Relaxed crystal structures

La4Sn5Si2 (P2/m), relaxed in r2SCAN:
{"group": "P2/m", "cell": {"a": 7.585, "b": 4.57, "c": 8.931, "beta": 93.38}, "sites": [["La", "2m", 0.2638, 0, 0.6023], ["La", "2m", 0.2799, 0, 0.1395], ["Sn", "1b", 0, 0.5, 0], ["Sn", "2n", 0.0611, 0.5, 0.344], ["Sn", "2n", 0.3695, 0.5, 0.868], ["Si", "2n", 0.4185, 0.5, 0.382]]}

La2Ni4GaSi3 (P4mm), relaxed in r2SCAN:
{"group": "P4mm", "cell": {"a": 4.114, "c": 9.834}, "sites": [["La", "1a", 0, 0, 0], ["La", "1b", 0.5, 0.5, 0.5056], ["Ni", "2c", 0.5, 0, 0.2425], ["Ni", "2c", 0.5, 0, 0.7538], ["Ga", "1a", 0, 0, 0.3666], ["Si", "1a", 0, 0, 0.6453], ["Si", "1b", 0.5, 0.5, 0.1354], ["Si", "1b", 0.5, 0.5, 0.8669]]}

La4Cu3Si (Pmm2), relaxed in r2SCAN:
{"group": "Pmm2", "cell": {"a": 4.207, "b": 4.273, "c": 11.337}, "sites": [["La", "1a", 0, 0, 0], ["La", "1b", 0, 0.5, 0.289], ["La", "1c", 0.5, 0, 0.5053], ["La", "1d", 0.5, 0.5, 0.7904], ["Cu", "1a", 0, 0, 0.7073], ["Cu", "1b", 0, 0.5, 0.5894], ["Cu", "1c", 0.5, 0, 0.1975], ["Si", "1d", 0.5, 0.5, 0.0812]]}

La4Cu3Si (Pm), relaxed in r2SCAN:
{"group": "Pm", "cell": {"a": 8.018, "b": 4.293, "c": 5.849, "beta": 84.75}, "sites": [["La", "1a", 0.178, 0, 0.135], ["La", "1b", 0.3359, 0.5, 0.6258], ["La", "1b", 0.8181, 0.5, 0.9177], ["La", "1a", 0.6877, 0, 0.4345], ["Si", "1a", 0.0417, 0, 0.647], ["Cu", "1b", 0.4696, 0.5, 0.1338], ["Cu", "1b", 0.98, 0.5, 0.4337], ["Cu", "1a", 0.5324, 0, 0.9351]]}

La6MgSi2 (Immm), relaxed in r2SCAN:
{"group": "Immm", "cell": {"a": 10.29, "b": 10.495, "c": 10.701}, "sites": [["La", "8l", 0, 0.2029, 0.2555], ["La", "8m", 0.3058, 0, 0.3313], ["La", "8n", 0.2758, 0.1736, 0], ["Mg", "2a", 0, 0, 0], ["Mg", "2c", 0.5, 0.5, 0], ["Si", "4g", 0, 0.3325, 0], ["Si", "4j", 0.5, 0, 0.1122]]}

La6MgSi2 (P-62m), relaxed in r2SCAN:
{"group": "P-62m", "cell": {"a": 8.456, "c": 4.49}, "sites": [["La", "3f", 0.291, 0, 0], ["La", "3g", 0.5707, 0, 0.5], ["Mg", "1b", 0, 0, 0.5], ["Si", "2c", "1/3", "2/3", 0]]}

La6AlSi2 (Immm), relaxed in r2SCAN:
{"group": "Immm", "cell": {"a": 9.985, "b": 10.415, "c": 10.642}, "sites": [["La", "8l", 0, 0.2011, 0.2437], ["La", "8m", 0.2891, 0, 0.3223], ["La", "8n", 0.2679, 0.1792, 0], ["Al", "2a", 0, 0, 0], ["Al", "2c", 0.5, 0.5, 0], ["Si", "4g", 0, 0.3777, 0], ["Si", "4j", 0.5, 0, 0.1112]]}

LaNi2Si2 (I4/mmm), relaxed in PBEsol:
{"group": "I4/mmm", "cell": {"a": 4.068, "c": 9.591}, "sites": [["La", "2a", 0, 0, 0], ["Ni", "4d", 0, 0.5, 0.25], ["Si", "4e", 0, 0, 0.3666]]}
